Orthorhombic SrInAgSe3 from first principles

This crystal was built from SrYCuSe3 (Cmcm; itself a constructed crystal) by replacing Cu by Ag, then replacing Y by In.

How was it computed?
The geometry is from r2SCAN (500 eV cutoff) under symmetry constraints. Values from the hybrid HSE06, PBEsol and the hybrid HSE12+SOC follow a separate relaxation.

Computing times, on virtual CPUs of a shared Intel Xeon server
Method | k-points | One run
r2SCAN | 7×7×3 | 2.8 min on 2 CPUs
PBEsol | 7×7×3 | 3.8 min on 1 CPU
r2SCAN+D3(BJ) | 7×7×3 | 1.8 min on 4 CPUs
HSE06 | 4×4×2 | 3.4 min on 6 CPUs
HSE12+SOC | 4×4×2 | 5.1 min on 16 CPUs
One run is the wall time to compute the 12-atom cell from scratch, at fixed geometry with those k-points, plus any analysis of its bands, orbitals and charges, which differs between methods. Semilocal runs correct the energies, forces and stresses of HSE06 and HSE12+SOC for a coarse k-mesh, and a single run's time leaves them out.

A machine-learned potential finds that this structure, once disturbed, distorts and gains at least 26 meV per atom. HSE12 is a refit of the screened hybrid HSE06, with more exact exchange. The HSE06 k-mesh is coarse, which can put its gap about 0.05 eV off.

Where are the atoms?
data_SrInAgSe3
_symmetry_space_group_name_H-M 'Cmcm'
_symmetry_Int_Tables_number 63
_cell_length_a 4.142
_cell_length_b 13.382
_cell_length_c 10.832
_cell_angle_alpha 90
_cell_angle_beta 90
_cell_angle_gamma 90
loop_
_atom_site_label
_atom_site_fract_x
_atom_site_fract_y
_atom_site_fract_z
Ag1 0 0.4571 0.25
Se1 0 0.0819 0.25
Se2 0 0.3607 0.0413
Sr1 0 0.2491 0.75
In1 0 0 0

What is known of its stability?
At 0 K, r2SCAN finds it unstable, with imaginary vibration at the zone centre (down to 30i cm⁻¹).

What does the calculation predict?
Property | r2SCAN | HSE06 | PBEsol | HSE12+SOC
Band gap (eV) | 0.44 | 0.78 | 0.00 | 1.02
Formation energy (eV/atom) | −1.019 | −0.963 | −0.849 | n/a
Volume per atom (Å³) | 25.02 | 24.99 | 23.97 | 24.89
Harmonic-mean electron mass (m_e) | 0.111 | 0.120 | n/a | n/a
Harmonic-mean hole mass (m_e) | 0.70 | 0.63 | n/a | n/a
Highest TO phonon at Γ (cm⁻¹) | 184 | n/a | 181 | n/a

In r2SCAN the valence edge is mainly Se p; the conduction edge is mainly In s and Se p.